Relaxed structures from a DFT study of a Si dangling bond (backed by three O) near the interface of SiO2 on Si0.5Ge0.5(001) strained to Si

They can include metastable forms and reference structures, such as a clean host or a free molecule. Learned potentials proposed many of the starting structures, and made any amorphous part.

A reaction's end (Ge44H5O69Si89, net moment 1 μB), relaxed in HSE06:
207
Lattice="10.8886 0 0 0 10.8886 0 0.5626 0.159 30.5215" pbc="T T T"
O 2.873 8.148 0.156
O 8.377 2.665 0.275
Si 4.406 4.154 0.633
Si 1.702 7.075 0.601
Si 3.942 9.31 0.643
Si 1.326 1.22 0.713
Si 7.284 1.537 0.775
Si 7.513 7.343 0.782
Si 9.147 9.103 0.761
Si 9.446 3.777 0.857
Si 2.813 5.395 1.881
Si 8.315 5.489 2.017
Ge 0.144 8.223 1.973
Ge 5.629 8.221 1.957
Si 2.807 10.858 2.018
Ge 5.717 2.794 2.054
Si 8.28 10.816 2.128
Ge 0.116 2.623 2.179
Ge 4.211 6.761 3.32
Ge 4.215 1.381 3.364
Si 1.543 4.077 3.398
Ge 9.717 6.787 3.44
Si 1.492 9.54 3.445
Si 7.019 4.153 3.482
Si 6.884 9.548 3.494
Ge 9.625 1.26 3.566
Si 2.891 2.761 4.795
Ge 5.558 5.428 4.842
Si 2.88 8.169 4.754
Si 8.309 8.189 4.801
Si 8.324 2.76 4.859
Ge 0.179 5.388 4.855
Ge 0.146 10.802 4.937
Ge 5.532 10.894 4.875
Ge 1.552 1.378 6.229
Si 4.194 4.079 6.244
Ge 1.574 6.808 6.221
Ge 6.978 6.82 6.229
Si 4.156 9.507 6.224
Ge 6.966 1.389 6.251
Si 9.666 4.062 6.26
Si 9.611 9.48 6.28
Si 2.873 5.416 7.649
Si 8.305 5.402 7.621
Ge 0.151 8.163 7.643
Ge 5.579 8.21 7.636
Si 2.842 10.848 7.63
Si 8.29 10.861 7.648
Ge 0.161 2.739 7.668
Ge 5.588 2.769 7.659
Ge 4.183 1.354 9.017
Ge 9.651 6.762 9.033
Si 1.512 9.524 9.047
Ge 9.634 1.346 9.068
Si 1.549 4.077 9.057
Si 6.988 4.092 9.06
Ge 4.206 6.806 9.063
Si 6.951 9.546 9.056
Si 2.889 2.742 10.445
Si 8.301 8.167 10.392
Ge 5.555 10.89 10.449
Si 8.305 2.753 10.472
Ge 5.607 5.415 10.47
Ge 11.036 5.381 10.455
Si 2.854 8.208 10.451
Ge 11.026 10.839 10.475
Ge 1.541 6.779 11.848
Si 9.596 9.478 11.813
Ge 1.564 1.354 11.851
Ge 6.915 1.402 11.878
Si 4.222 4.069 11.862
Si 9.662 4.065 11.88
Ge 7.009 6.814 11.867
Si 4.167 9.572 11.854
Si 2.915 5.41 13.249
Ge 10.958 8.118 13.209
Ge 5.583 8.244 13.193
Si 8.221 10.798 13.169
Ge 11.07 2.726 13.255
Si 8.342 5.413 13.281
Si 2.866 10.885 13.32
Ge 5.558 2.794 13.372
Ge 9.608 1.244 14.493
Si 1.594 4.073 14.641
Ge 4.269 6.848 14.62
Si 1.461 9.444 14.555
Si 7.019 4.149 14.735
Si 6.911 9.537 14.664
Ge 4.169 1.392 14.822
Ge 9.637 6.779 14.755
Si 8.373 2.656 15.946
Si 10.933 10.718 15.856
Si 2.805 8.165 15.963
Ge 11.131 5.383 16.073
Ge 5.819 5.712 16.115
Si 8.253 8.23 16.073
Si 3.014 2.993 16.211
Ge 5.617 10.881 16.173
O 1.071 0.872 16.587
Si 10.076 3.607 17.221
Si 4.231 4.596 17.346
Si 7.319 1.166 17.406
Si 1.831 6.573 17.382
Si 3.982 9.595 17.358
Si 9.431 9.746 17.35
Si 0.797 2.004 17.712
O 2.288 2.655 17.695
Ge 6.944 7.178 17.778
O 3.069 5.631 17.894
O 8.415 10.928 17.892
H 3.066 10.548 18.041
O 5.024 3.968 18.62
H 9.638 4.013 18.567
O 6.819 2.016 18.705
O 1.107 7.199 18.697
O 9.996 8.946 18.666
Si 5.339 8.552 18.896
O 11.213 1.232 19.05
Si 6.329 3.403 19.375
O 7.55 4.476 19.421
Si 10.642 7.668 19.43
O 9.602 6.415 19.472
Si 8.023 6.024 19.658
O 5.937 9.846 19.732
O 4.766 7.53 20.05
Si 10.935 1.251 20.635
O 5.853 3.102 20.872
O 11.061 8.155 20.913
O 9.349 1.191 21.008
O 0.683 2.617 21.179
O 7.761 6.32 21.245
Si 5.653 10.408 21.228
O 0.717 10.79 21.243
O 4.662 0.787 21.291
O 3.27 2.967 21.521
Si 4.728 2.341 21.736
Si 4.583 7.674 21.657
O 7.058 10.89 21.834
O 1.613 4.972 21.908
Si 10.95 9.448 21.873
O 3.062 7.272 22.012
Si 8.609 0.254 22.115
Si 1.798 3.354 22.072
O 4.951 9.203 22.06
O 9.371 9.718 22.125
O 5.549 6.686 22.482
Si 7.04 6.113 22.686
Si 2.344 6.079 22.83
O 6.999 4.556 23.146
O 5.23 2.527 23.264
O 0.797 9.166 23.273
O 8.745 0.949 23.557
O 1.534 2.834 23.573
O 3.481 5.255 23.631
O 1.341 6.698 23.925
O 7.743 6.957 23.875
Si 6.218 3.499 24.102
H 1.981 3.242 24.319
Si 0.679 8.072 24.449
O 10.037 7.768 24.775
O 7.223 2.563 24.945
Si 8.107 1.211 25.006
O 5.345 4.349 25.167
Si 3.933 5.117 25.162
Si 8.605 7.227 25.216
O 7.205 10.813 25.445
O 2.757 4.215 25.827
O 4.071 6.57 25.836
O 1.393 8.619 25.773
O 9.341 1.453 26.018
O 8.757 5.83 26.035
O 7.963 8.373 26.173
O 5.451 8.834 26.22
Si 6.893 9.561 26.432
O 0.789 2.676 26.675
Si 4.565 7.662 26.921
Si 2.159 9.44 26.94
Si 10.18 2.236 27.145
Si 2.06 3.561 27.128
O 9.394 3.619 27.489
Si 9.005 5.197 27.503
O 3.266 8.394 27.562
O 3.161 2.628 27.846
O 5.336 4.159 27.93
O 6.921 10.175 27.937
O 5.436 6.84 28.022
O 1.644 4.76 28.112
O 1.081 9.931 28.056
O 10.22 6.034 28.203
O 5.409 1.463 28.281
O 7.638 5.368 28.341
O 10.362 1.179 28.366
Si 4.605 2.837 28.532
Si 6.054 5.458 28.603
Si 6.177 0.235 29.016
Si 0.606 5.529 29.073
Si 11.025 10.762 29.076
O 9.919 9.754 29.707
O 1.433 6.711 29.798
O 5.117 10.221 29.845
H 7.781 7.263 29.875
O 7.266 0.912 29.99
O 4.438 3.157 30.111
O 10.914 4.482 30.143
O 5.779 5.393 30.206
H 2.498 2.271 30.253
O 0.972 0.334 30.373
